Relaxed crystal structures

Zr5Os (C2/m), relaxed in r2SCAN:
{"group": "C2/m", "cell": {"a": 11.07, "b": 3.317, "c": 7.388, "beta": 110.01}, "sites": [["Zr", "2a", 0, 0, 0], ["Zr", "4i", 0.3339, 0, 0.1904], ["Zr", "4i", 0.3537, 0, 0.6438], ["Os", "2c", 0, 0, 0.5]]}

ZrNi3Ga2 (P6/mmm), relaxed in r2SCAN:
{"group": "P6/mmm", "cell": {"a": 8.609, "c": 3.885}, "sites": [["Zr", "1a", 0, 0, 0], ["Zr", "2d", "1/3", "2/3", 0.5], ["Ni", "6l", 0.1785, 0.357, 0], ["Ni", "3f", 0.5, 0, 0], ["Ga", "6k", 0.3171, 0, 0.5]]}

MgZr3Co8 (R3m), relaxed in r2SCAN:
{"group": "R3m", "cell": {"a": 4.877, "c": 23.924}, "sites": [["Mg", "3a", 0, 0, 0], ["Zr", "3a", 0, 0, 0.1226], ["Zr", "3a", 0, 0, 0.5031], ["Zr", "3a", 0, 0, 0.6301], ["Co", "3a", 0, 0, 0.3137], ["Co", "3a", 0, 0, 0.8143], ["Co", "9b", 0.1672, 0.8328, 0.3977], ["Co", "9b", 0.1672, 0.8328, 0.8975]]}

Zr4CoAl (P4/mcc), no spin, relaxed in r2SCAN:
{"group": "P4/mcc", "cell": {"a": 6.595, "c": 5.458}, "sites": [["Zr", "8m", 0.1478, 0.3211, 0], ["Co", "2a", 0, 0, 0.25], ["Al", "2c", 0.5, 0.5, 0.25]]}

Zr2Ni (I4/mmm), relaxed in r2SCAN:
{"group": "I4/mmm", "cell": {"a": 3.224, "c": 10.7}, "sites": [["Zr", "4e", 0, 0, 0.3495], ["Ni", "2a", 0, 0, 0]]}
